Relaxed structures from a DFT study of these cases:
- Ta vacancy in Al3Ta (I4/mmm)
- Al vacancy in Al3Ta (I4/mmm)
- interstitial Al in Al3Ta (I4/mmm)
- Al on Ta's site in Al3Ta (I4/mmm)
- interstitial Ta in Al3Ta (I4/mmm)
- Ta on Al's site in Al3Ta (I4/mmm)

They can include metastable forms and reference structures, such as a clean host or a free molecule. Learned potentials proposed many of the starting structures, and made any amorphous part.

A periodic cell (Al191Ta65), relaxed in r2SCAN:
256
Lattice="0 0 -17.0105 15.3416 0 -8.5053 0 -15.3416 -8.5053" pbc="T T T"
Ta 13.427 -13.428 -29.774
Al 5.759 -15.336 -27.635
Al 7.673 -13.421 -27.64
Al 11.506 -13.424 -27.642
Al 9.589 -11.506 -27.642
Al 13.424 -11.505 -27.646
Al 11.504 -9.591 -27.645
Al 13.418 -7.677 -27.649
Ta 3.85 -15.333 -25.504
Ta 7.675 -15.34 -25.511
Al 5.759 -13.42 -25.512
Al 9.591 -13.424 -25.514
Al 13.424 -13.419 -25.518
Ta 7.673 -11.505 -25.515
Ta 11.506 -11.505 -25.518
Al 9.587 -9.59 -25.515
Al 13.423 -9.586 -25.521
Ta 11.503 -7.672 -25.517
Al 9.582 -5.757 -25.512
Al 13.412 -5.76 -25.524
Ta 11.491 -3.844 -25.504
Al 5.76 -15.339 -23.383
Al 9.589 -15.339 -23.386
Al 13.436 -15.325 -23.395
Al 0 -13.424 -23.396
Al 3.839 -13.42 -23.387
Al 7.674 -13.422 -23.387
Al 11.502 -13.421 -23.392
Al 1.92 -11.507 -23.393
Al 5.756 -11.505 -23.389
Al 9.588 -11.503 -23.39
Al 13.421 -11.499 -23.396
Al 3.837 -9.591 -23.392
Al 7.671 -9.589 -23.389
Al 11.505 -9.586 -23.392
Al 5.754 -7.674 -23.39
Al 9.586 -7.672 -23.389
Al 13.422 -7.67 -23.393
Al 7.668 -5.755 -23.387
Al 11.503 -5.757 -23.387
Al 9.582 -3.838 -23.383
Al 13.407 -3.823 -23.384
Al 11.495 -1.918 -23.384
Al 13.407 -0.013 -23.384
Al 11.5 -15.33 -21.255
Ta 1.914 -13.428 -21.269
Ta 5.755 -13.424 -21.261
Ta 9.587 -13.42 -21.262
Ta 13.415 -13.409 -21.275
Al 0 -11.507 -21.268
Al 3.835 -11.509 -21.265
Al 7.67 -11.504 -21.264
Al 11.502 -11.5 -21.267
Ta 1.919 -9.593 -21.268
Ta 5.754 -9.59 -21.264
Ta 9.588 -9.587 -21.264
Ta 13.422 -9.584 -21.268
Al 3.839 -7.677 -21.267
Al 7.672 -7.673 -21.264
Al 11.506 -7.668 -21.265
Ta 5.755 -5.757 -21.262
Ta 9.587 -5.753 -21.261
Ta 13.427 -5.749 -21.269
Al 3.842 -3.847 -21.255
Al 7.668 -3.836 -21.258
Al 11.501 -3.835 -21.261
Ta 5.746 -1.918 -21.253
Ta 9.582 -1.918 -21.255
Ta 13.419 -1.918 -21.26
Al 7.668 0.001 -21.258
Al 11.501 0 -21.261
Al 0 -5.768 -19.166
Al 9.582 -15.336 -19.129
Al 13.386 -15.304 -19.137
Al 0 -13.422 -19.14
Al 3.836 -13.424 -19.137
Al 7.668 -13.421 -19.134
Al 11.492 -13.41 -19.137
Al 1.917 -11.505 -19.141
Al 5.753 -11.506 -19.137
Al 9.583 -11.501 -19.137
Al 13.418 -11.5 -19.144
Al 0 -9.588 -19.144
Al 3.838 -9.591 -19.139
Al 7.671 -9.589 -19.137
Al 11.504 -9.586 -19.139
Al 1.923 -7.677 -19.144
Al 5.759 -7.676 -19.137
Al 9.589 -7.671 -19.137
Al 13.424 -7.672 -19.141
Al 3.849 -5.767 -19.137
Al 7.673 -5.756 -19.134
Al 11.506 -5.753 -19.137
Al 1.956 -3.873 -19.137
Al 5.759 -3.841 -19.129
Al 9.587 -3.835 -19.133
Al 13.423 -3.836 -19.137
Al 3.851 -1.918 -19.108
Al 7.67 -1.918 -19.13
Al 11.504 -1.918 -19.134
Al 9.587 0 -19.133
Al 13.423 0.001 -19.137
Ta 0 -15.337 -17.014
Ta 7.667 -15.34 -17.005
Ta 11.491 -15.333 -16.998
Al 1.918 -13.419 -17.013
Al 5.751 -13.424 -17.009
Al 9.582 -13.42 -17.006
Al 13.412 -13.417 -17.019
Ta 0 -11.5 -17.018
Ta 3.836 -11.505 -17.013
Ta 7.669 -11.505 -17.01
Ta 11.503 -11.505 -17.012
Al 1.918 -9.586 -17.016
Al 5.755 -9.59 -17.01
Al 9.587 -9.588 -17.01
Al 13.423 -9.591 -17.016
Ta 0 -7.664 -17.02
Ta 3.839 -7.672 -17.012
Ta 7.673 -7.672 -17.01
Ta 11.506 -7.672 -17.013
Al 1.93 -5.76 -17.019
Al 5.759 -5.757 -17.006
Al 9.591 -5.753 -17.009
Al 13.424 -5.758 -17.013
Ta 0 -3.83 -17.04
Ta 3.85 -3.844 -16.998
Ta 7.675 -3.837 -17.005
Ta 11.511 -3.832 -17.005
Al 1.931 -1.918 -17.041
Al 5.764 -1.918 -16.996
Al 9.59 -1.918 -17.006
Al 13.428 -1.918 -17.011
Ta 11.511 -0.003 -17.005
Al 1.905 -15.325 -14.889
Al 5.752 -15.339 -14.881
Al 9.582 -15.339 -14.878
Al 0 -13.413 -14.89
Al 3.839 -13.421 -14.887
Al 7.668 -13.422 -14.882
Al 11.503 -13.42 -14.882
Al 1.921 -11.499 -14.89
Al 5.754 -11.503 -14.885
Al 9.586 -11.505 -14.883
Al 13.422 -11.507 -14.888
Al 0 -9.583 -14.891
Al 3.837 -9.586 -14.887
Al 7.671 -9.589 -14.884
Al 11.505 -9.591 -14.887
Al 1.92 -7.67 -14.888
Al 5.756 -7.672 -14.883
Al 9.588 -7.674 -14.885
Al 13.421 -7.678 -14.89
Al 0 -5.753 -14.891
Al 3.839 -5.757 -14.882
Al 7.674 -5.755 -14.882
Al 11.502 -5.756 -14.887
Al 13.436 -3.852 -14.889
Al 1.935 -3.823 -14.879
Al 5.76 -3.838 -14.878
Al 9.589 -3.838 -14.881
Al 0 -1.918 -14.861
Al 3.847 -1.918 -14.879
Al 7.676 -1.918 -14.877
Al 11.507 -1.918 -14.878
Al 1.935 -0.013 -14.879
Ta 1.926 -13.409 -12.77
Ta 5.755 -13.42 -12.756
Ta 9.587 -13.424 -12.755
Al 0 -11.496 -12.773
Al 3.839 -11.5 -12.762
Al 7.672 -11.504 -12.759
Al 11.506 -11.509 -12.759
Ta 1.919 -9.584 -12.763
Ta 5.754 -9.587 -12.759
Ta 9.588 -9.59 -12.759
Ta 13.422 -9.593 -12.763
Al 0 -7.67 -12.762
Al 3.835 -7.668 -12.759
Al 7.67 -7.673 -12.759
Al 11.502 -7.677 -12.762
Ta 5.755 -5.753 -12.755
Ta 9.587 -5.757 -12.756
Ta 13.415 -5.768 -12.77
Ta 1.914 -5.749 -12.764
Al 0 -3.831 -12.757
Al 3.84 -3.835 -12.756
Al 7.673 -3.836 -12.753
Ta 1.922 -1.918 -12.755
Ta 5.759 -1.918 -12.75
Al 0 -0.004 -12.757
Al 3.84 0 -12.756
Al 7.673 0.001 -12.753
Al 0 -15.328 -12.728
Al 3.842 -15.33 -12.75
Al 11.5 -3.847 -12.75
Ta 9.596 -1.918 -12.748
Ta 13.43 -1.918 -12.729
Al 0 -13.409 -10.661
Al 1.956 -15.304 -10.632
Al 3.849 -13.41 -10.632
Al 1.923 -11.5 -10.639
Al 5.759 -11.501 -10.632
Al 0 -9.589 -10.639
Al 3.838 -9.586 -10.634
Al 7.671 -9.589 -10.632
Al 1.917 -7.672 -10.636
Al 5.753 -7.671 -10.632
Al 9.583 -7.676 -10.632
Al 0 -5.755 -10.634
Al 3.836 -5.753 -10.632
Al 7.668 -5.756 -10.629
Al 11.492 -5.767 -10.632
Al 13.386 -3.873 -10.632
Al 1.919 -3.836 -10.632
Al 5.754 -3.835 -10.627
Al 9.582 -3.841 -10.624
Al 0 -1.918 -10.632
Al 3.837 -1.918 -10.629
Al 7.671 -1.918 -10.624
Al 11.491 -1.918 -10.602
Al 1.919 0.001 -10.632
Al 5.754 0 -10.627
Al 1.93 -13.417 -8.514
Ta 0 -11.514 -8.515
Ta 3.839 -11.505 -8.507
Al 1.918 -9.591 -8.511
Al 5.755 -9.588 -8.504
Ta 0 -7.677 -8.513
Ta 3.836 -7.672 -8.508
Ta 7.669 -7.672 -8.505
Al 1.918 -5.758 -8.508
Al 5.751 -5.753 -8.504
Ta 0 -3.84 -8.509
Ta 3.831 -3.832 -8.5
Ta 7.667 -3.837 -8.5
Al 1.913 -1.918 -8.506
Al 5.752 -1.918 -8.501
Al 9.578 -1.918 -8.491
Al 13.41 -1.918 -8.535
Ta 3.831 -0.003 -8.5
Al 0 -9.594 -6.386
Al 1.921 -7.678 -6.385
Al 0 -5.764 -6.384
Al 3.839 -5.756 -6.381
Al 1.905 -3.852 -6.384
Al 5.752 -3.838 -6.375
Al 0 -1.918 -6.402
Al 3.835 -1.918 -6.373
Al 7.665 -1.918 -6.372
Al 0 -7.681 -4.267
Ta 1.926 -5.768 -4.265
Al 0 -3.849 -4.223
Ta 1.912 -1.918 -4.224
Ta 0 -1.918 -2.126
Ta 0 -0.006 -0.029

A periodic cell (Al193Ta63), relaxed in r2SCAN:
256
Lattice="0 0 -17.0105 15.3416 0 -8.5053 0 -15.3416 -8.5053" pbc="T T T"
Ta 13.431 -13.431 -29.796
Al 7.671 -13.421 -27.643
Al 11.505 -13.425 -27.645
Al 9.589 -11.506 -27.641
Al 13.425 -11.505 -27.645
Al 11.506 -9.589 -27.641
Al 13.421 -7.671 -27.643
Al 5.762 -13.415 -25.516
Al 9.588 -13.424 -25.516
Al 13.426 -13.426 -25.516
Ta 7.674 -11.505 -25.516
Ta 11.511 -11.511 -25.516
Al 9.59 -9.59 -25.516
Al 13.424 -9.588 -25.516
Ta 11.505 -7.674 -25.516
Al 13.415 -5.762 -25.516
Al 0 -13.38 -23.397
Al 3.851 -13.408 -23.397
Al 7.671 -13.421 -23.389
Al 11.505 -13.425 -23.387
Al 1.933 -11.491 -23.397
Al 5.76 -11.499 -23.388
Al 9.589 -11.506 -23.39
Al 13.425 -11.505 -23.387
Al 3.843 -9.581 -23.388
Al 7.673 -9.587 -23.389
Al 11.506 -9.589 -23.39
Al 5.755 -7.669 -23.389
Al 9.587 -7.673 -23.389
Al 13.421 -7.671 -23.389
Al 7.669 -5.755 -23.389
Al 11.499 -5.76 -23.388
Al 13.408 -3.851 -23.397
Al 9.581 -3.843 -23.388
Al 11.491 -1.933 -23.397
Al 13.38 0 -23.397
Ta 1.911 -13.431 -21.291
Ta 5.756 -13.421 -21.261
Ta 9.586 -13.421 -21.265
Al 0 -11.498 -21.269
Al 3.835 -11.507 -21.265
Al 7.671 -11.503 -21.263
Al 11.507 -11.507 -21.261
Ta 1.92 -9.586 -21.261
Ta 5.753 -9.589 -21.261
Ta 9.589 -9.589 -21.265
Ta 13.421 -9.586 -21.265
Al 3.839 -7.671 -21.263
Al 7.671 -7.671 -21.263
Al 11.503 -7.671 -21.263
Ta 5.753 -5.753 -21.265
Ta 9.589 -5.753 -21.261
Ta 13.421 -5.756 -21.261
Al 7.671 -3.839 -21.263
Al 11.507 -3.835 -21.265
Ta 9.586 -1.92 -21.261
Ta 13.431 -1.911 -21.291
Al 11.498 0 -21.269
Ta 13.431 -13.431 -21.235
Al 0 -13.426 -19.143
Al 3.837 -13.425 -19.14
Al 7.671 -13.421 -19.138
Al 11.491 -13.408 -19.129
Al 1.916 -11.505 -19.14
Al 5.753 -11.506 -19.136
Al 9.581 -11.499 -19.139
Al 13.408 -11.491 -19.129
Al 0 -9.586 -19.138
Al 3.836 -9.589 -19.136
Al 7.669 -9.587 -19.137
Al 11.499 -9.581 -19.139
Al 1.92 -7.671 -19.138
Al 5.755 -7.673 -19.137
Al 9.587 -7.669 -19.137
Al 13.421 -7.671 -19.138
Al 0 -5.755 -19.143
Al 3.843 -5.76 -19.139
Al 7.673 -5.755 -19.137
Al 11.506 -5.753 -19.136
Al 1.933 -3.851 -19.129
Al 5.76 -3.843 -19.139
Al 9.589 -3.836 -19.136
Al 13.425 -3.837 -19.14
Al 3.851 -1.933 -19.129
Al 7.671 -1.92 -19.138
Al 11.505 -1.916 -19.14
Al 5.755 0 -19.143
Al 9.586 0 -19.138
Al 13.426 0 -19.143
Al 1.916 -13.426 -17.011
Al 5.753 -13.424 -17.011
Al 9.579 -13.415 -17.011
Al 13.407 -13.407 -17.011
Ta 0 -11.509 -17.011
Ta 3.831 -11.511 -17.011
Ta 7.668 -11.505 -17.011
Ta 11.492 -11.492 -17.011
Al 1.917 -9.588 -17.011
Al 5.751 -9.59 -17.011
Al 9.582 -9.582 -17.011
Al 13.415 -9.579 -17.011
Ta 0 -7.662 -17.011
Ta 3.837 -7.674 -17.011
Ta 7.671 -7.671 -17.011
Ta 11.505 -7.668 -17.011
Al 1.926 -5.762 -17.011
Al 5.76 -5.76 -17.011
Al 9.59 -5.751 -17.011
Al 13.424 -5.753 -17.011
Ta 3.85 -3.85 -17.011
Ta 0 -3.841 -17.011
Ta 7.674 -3.837 -17.011
Ta 11.511 -3.831 -17.011
Al 1.935 -1.935 -17.011
Al 5.762 -1.926 -17.011
Al 9.588 -1.917 -17.011
Al 13.426 -1.916 -17.011
Ta 3.841 0 -17.011
Ta 7.662 0 -17.011
Ta 11.509 0 -17.011
Al 0 -13.426 -14.879
Al 3.837 -13.425 -14.881
Al 7.671 -13.421 -14.883
Al 11.491 -13.408 -14.892
Al 1.916 -11.505 -14.881
Al 5.753 -11.506 -14.885
Al 9.581 -11.499 -14.882
Al 13.408 -11.491 -14.892
Al 0 -9.586 -14.883
Al 3.836 -9.589 -14.885
Al 7.669 -9.587 -14.884
Al 11.499 -9.581 -14.882
Al 1.92 -7.671 -14.884
Al 5.755 -7.673 -14.884
Al 9.587 -7.669 -14.884
Al 13.421 -7.671 -14.883
Al 0 -5.755 -14.878
Al 3.843 -5.76 -14.882
Al 7.673 -5.755 -14.884
Al 11.506 -5.753 -14.885
Al 1.933 -3.851 -14.892
Al 5.76 -3.843 -14.882
Al 9.589 -3.836 -14.885
Al 13.425 -3.837 -14.881
Al 0 -1.962 -14.892
Al 3.851 -1.933 -14.892
Al 7.671 -1.92 -14.884
Al 11.505 -1.916 -14.881
Al 1.962 0 -14.892
Al 5.755 0 -14.878
Al 9.586 0 -14.883
Al 13.426 0 -14.879
Ta 5.756 -13.421 -12.76
Ta 9.586 -13.421 -12.756
Al 0 -11.498 -12.752
Al 3.835 -11.507 -12.756
Al 7.671 -11.503 -12.758
Al 11.507 -11.507 -12.76
Ta 1.92 -9.586 -12.76
Ta 5.753 -9.589 -12.76
Ta 9.589 -9.589 -12.756
Ta 13.421 -9.586 -12.756
Al 0 -7.671 -12.758
Al 3.839 -7.671 -12.758
Al 7.671 -7.671 -12.758
Al 11.503 -7.671 -12.758
Ta 1.92 -5.756 -12.756
Ta 5.753 -5.753 -12.756
Ta 9.589 -5.753 -12.76
Ta 13.421 -5.756 -12.76
Al 0 -3.844 -12.764
Al 3.835 -3.835 -12.76
Al 7.671 -3.839 -12.758
Al 11.507 -3.835 -12.756
Ta 1.911 -1.911 -12.786
Ta 5.756 -1.92 -12.756
Ta 9.586 -1.92 -12.76
Al 0 0 -12.786
Al 3.844 0 -12.764
Al 7.671 0 -12.758
Al 11.498 0 -12.752
Ta 1.911 -13.431 -12.73
Ta 13.431 -1.911 -12.73
Al 0 -13.38 -10.624
Al 3.851 -13.408 -10.624
Al 1.933 -11.491 -10.624
Al 5.76 -11.499 -10.633
Al 0 -9.587 -10.638
Al 3.843 -9.581 -10.633
Al 7.673 -9.587 -10.632
Al 1.92 -7.671 -10.632
Al 5.755 -7.669 -10.632
Al 9.587 -7.673 -10.632
Al 0 -5.755 -10.633
Al 3.836 -5.753 -10.631
Al 7.669 -5.755 -10.632
Al 11.499 -5.76 -10.633
Al 13.408 -3.851 -10.624
Al 1.916 -3.837 -10.634
Al 5.753 -3.836 -10.631
Al 9.581 -3.843 -10.633
Al 0 -1.915 -10.637
Al 3.837 -1.916 -10.634
Al 7.671 -1.92 -10.632
Al 11.491 -1.933 -10.624
Al 1.915 0 -10.637
Al 5.755 0 -10.633
Al 9.587 0 -10.638
Al 13.38 0 -10.624
Al 1.935 -13.407 -8.505
Ta 0 -11.5 -8.505
Ta 3.85 -11.492 -8.505
Al 1.926 -9.579 -8.505
Al 5.76 -9.582 -8.505
Ta 0 -7.679 -8.505
Ta 3.837 -7.668 -8.505
Ta 7.671 -7.671 -8.505
Al 1.917 -5.753 -8.505
Al 5.751 -5.751 -8.505
Al 9.582 -5.76 -8.505
Ta 11.492 -3.85 -8.505
Ta 0 -3.832 -8.505
Ta 3.831 -3.831 -8.505
Ta 7.668 -3.837 -8.505
Al 1.916 -1.916 -8.505
Al 5.753 -1.917 -8.505
Al 9.579 -1.926 -8.505
Al 13.407 -1.935 -8.505
Ta 0 0 -8.505
Ta 3.832 0 -8.505
Ta 7.679 0 -8.505
Ta 11.5 0 -8.505
Al 0 -9.587 -6.372
Al 1.92 -7.671 -6.378
Al 0 -5.755 -6.377
Al 3.836 -5.753 -6.38
Al 1.916 -3.837 -6.376
Al 5.753 -3.836 -6.38
Al 0 -1.915 -6.373
Al 3.837 -1.916 -6.376
Al 7.671 -1.92 -6.378
Al 1.915 0 -6.373
Al 5.755 0 -6.377
Al 9.587 0 -6.372
Al 0 -7.671 -4.253
Ta 1.92 -5.756 -4.255
Al 3.835 -3.835 -4.251
Ta 5.756 -1.92 -4.255
Al 7.671 0 -4.253
Al 0 -3.844 -4.247
Ta 1.911 -1.911 -4.225
Al 0 0 -4.224
Al 3.844 0 -4.247
Al 0 -1.962 -2.119
Al 1.962 0 -2.119
Al 0 0 0
